Relaxed surfaces of In2CuPd5 (P4/mmm)

Miller indices refer to the conventional cell with roughly a = 4.1 Å, c = 7.3 Å. A slab's termination, or an adsorbate's site, needn't be the most stable one. Unless it was free, the lattice is the bulk crystal's, which may come from another functional.

A (112) slab (5 Cu, 10 In and 25 Pd atoms), relaxed in r2SCAN:
40
Lattice="5.8235 0 0 0 9.3869 0 0 0 23.575" pbc="T T F"
In 2.912 7.555 7.09
Pd 1.42 0.443 7.247
Pd 4.404 0.443 7.247
In 2.912 2.828 7.239
Pd 0 2.866 7.296
Pd 1.462 5.276 7.315
Pd 4.361 5.276 7.315
Cu 0 7.566 7.298
Pd 1.474 8.027 9.444
Pd 4.349 8.027 9.444
In 0 1.061 9.538
Pd 2.912 1.065 9.52
In 0 5.758 9.51
Cu 2.912 5.761 9.49
Pd 1.456 3.47 9.573
Pd 4.368 3.47 9.573
Pd 1.463 6.255 11.728
Pd 4.361 6.255 11.728
Pd 1.463 1.681 11.847
Pd 4.361 1.681 11.847
Cu 0 3.968 11.787
In 2.912 3.968 11.787
Pd 0 8.661 11.787
In 2.912 8.661 11.787
Pd 1.456 4.465 14.002
Pd 4.368 4.465 14.002
In 0 6.874 14.037
In 0 2.177 14.065
Cu 2.912 2.175 14.085
Pd 2.912 6.871 14.055
Pd 1.474 9.296 14.131
Pd 4.349 9.296 14.131
Cu 0 0.37 16.277
Pd 1.462 2.659 16.26
Pd 4.361 2.659 16.26
Pd 0 5.07 16.279
In 2.912 5.107 16.336
Pd 1.42 7.493 16.328
Pd 4.404 7.493 16.328
In 2.912 0.381 16.485

A (100) slab (3 Cu, 6 In and 15 Pd atoms), relaxed in r2SCAN with the first 8 atoms held:
24
Lattice="4.1178 0 0 0 7.3622 0 0 0 24.6345" pbc="T T F"
In 0 0 11.288
Pd 2.059 1.76 11.288
Pd 0 3.681 11.288
Pd 2.059 5.602 11.288
Cu 2.059 0 13.347
Pd 0 1.76 13.347
In 2.059 3.681 13.347
Pd 0 5.602 13.347
In 0 0 7.038
Pd 2.059 1.724 7.285
Pd 0 3.681 7.291
Pd 2.059 5.638 7.285
Cu 2.059 0 9.242
Pd 0 1.722 9.224
In 2.059 3.681 9.237
Pd 0 5.64 9.224
In 0 0 15.41
Pd 2.059 1.763 15.392
Pd 0 3.681 15.411
Pd 2.059 5.599 15.392
Cu 2.059 0 17.369
Pd 0 1.76 17.43
In 2.059 3.681 17.406
Pd 0 5.603 17.43

A (113) slab (12 Cu, 24 In and 60 Pd atoms), relaxed in r2SCAN:
96
Lattice="5.8235 0 0 0 22.8478 0 0 0 25.5989" pbc="T T F"
Pd 2.912 0.205 7.371
In 0 0.285 7.352
Pd 1.469 2.58 7.823
Pd 4.355 2.58 7.823
Pd 1.468 14.084 7.874
Pd 4.355 14.084 7.874
In 0 4.821 7.993
In 2.912 16.311 7.979
Cu 2.912 4.795 8.211
Cu 0 16.248 8.185
Pd 1.493 6.989 8.583
Pd 4.33 6.989 8.583
Pd 1.403 18.45 8.574
Pd 4.421 18.45 8.574
Pd 0 20.845 8.901
In 2.912 20.753 8.898
In 0 9.304 9.057
Pd 2.912 9.307 9.135
Pd 1.459 11.644 9.504
Pd 4.364 11.644 9.504
Pd 1.464 0.273 9.687
Pd 4.359 0.273 9.687
Cu 0 2.528 10.042
In 0 13.865 10.045
Cu 2.912 13.892 10.016
In 2.912 2.527 10.065
Pd 1.436 4.759 10.398
Pd 4.388 4.759 10.398
Pd 1.467 16.145 10.365
Pd 4.356 16.145 10.365
Pd 0 7.125 10.923
In 2.912 7.116 10.947
In 0 18.499 10.928
Pd 2.912 18.51 10.892
Pd 1.451 20.85 11.346
Pd 4.372 20.85 11.346
Pd 1.451 9.474 11.5
Pd 4.373 9.474 11.5
Cu 0 11.708 11.817
In 2.912 11.722 11.797
Cu 2.912 0.289 11.943
In 0 0.248 11.965
Pd 1.441 2.526 12.311
Pd 4.382 2.526 12.311
Pd 1.467 13.971 12.293
Pd 4.357 13.971 12.293
In 0 4.882 12.82
Pd 2.912 4.886 12.813
Pd 0 16.319 12.785
In 2.912 16.323 12.779
Pd 1.445 7.234 13.306
Pd 4.378 7.234 13.306
Pd 1.47 18.679 13.288
Pd 4.353 18.679 13.288
In 2.912 20.957 13.634
Cu 0 20.916 13.655
In 0 9.483 13.801
Cu 2.912 9.497 13.782
Pd 1.461 11.731 14.099
Pd 4.363 11.731 14.099
Pd 1.46 0.355 14.253
Pd 4.363 0.355 14.253
Pd 0 2.695 14.707
In 2.912 2.706 14.67
In 0 14.088 14.651
Pd 2.912 14.079 14.676
Pd 1.445 5.06 15.234
Pd 4.379 5.06 15.234
Pd 1.476 16.445 15.201
Pd 4.348 16.445 15.201
In 0 18.678 15.534
Cu 0 7.312 15.583
In 2.912 7.34 15.554
Cu 2.912 18.677 15.557
Pd 1.447 20.932 15.912
Pd 4.376 20.932 15.912
Pd 1.452 9.561 16.095
Pd 4.371 9.561 16.095
Pd 0 11.898 16.463
In 2.912 11.9 16.541
Pd 2.912 0.36 16.698
In 0 0.451 16.701
Pd 1.509 2.755 17.025
Pd 4.315 2.755 17.025
Pd 1.419 14.216 17.016
Pd 4.405 14.216 17.016
Cu 2.912 4.957 17.414
Cu 0 16.41 17.388
In 0 4.894 17.62
In 2.912 16.384 17.606
Pd 1.444 7.121 17.725
Pd 4.38 7.121 17.725
Pd 1.443 18.624 17.776
Pd 4.381 18.624 17.776
In 2.912 20.92 18.246
Pd 0 21 18.228

A (001) slab (2 Cu, 4 In and 10 Pd atoms), relaxed in r2SCAN with the first 8 atoms held:
16
Lattice="4.1178 0 0 0 4.1178 0 0 0 27.143" pbc="T T F"
Pd 2.059 0 10.689
Pd 0 2.059 10.689
Pd 0 0 12.611
In 2.059 2.059 12.611
Pd 2.059 0 14.532
Pd 0 2.059 14.532
In 0 0 16.292
Cu 2.059 2.059 16.292
Pd 2.059 0 7.224
Pd 0 2.059 7.224
In 0 0 8.914
Cu 2.059 2.059 8.903
Pd 2.059 0 18.065
Pd 0 2.059 18.065
In 2.059 2.059 19.944
Pd 0 0 19.964
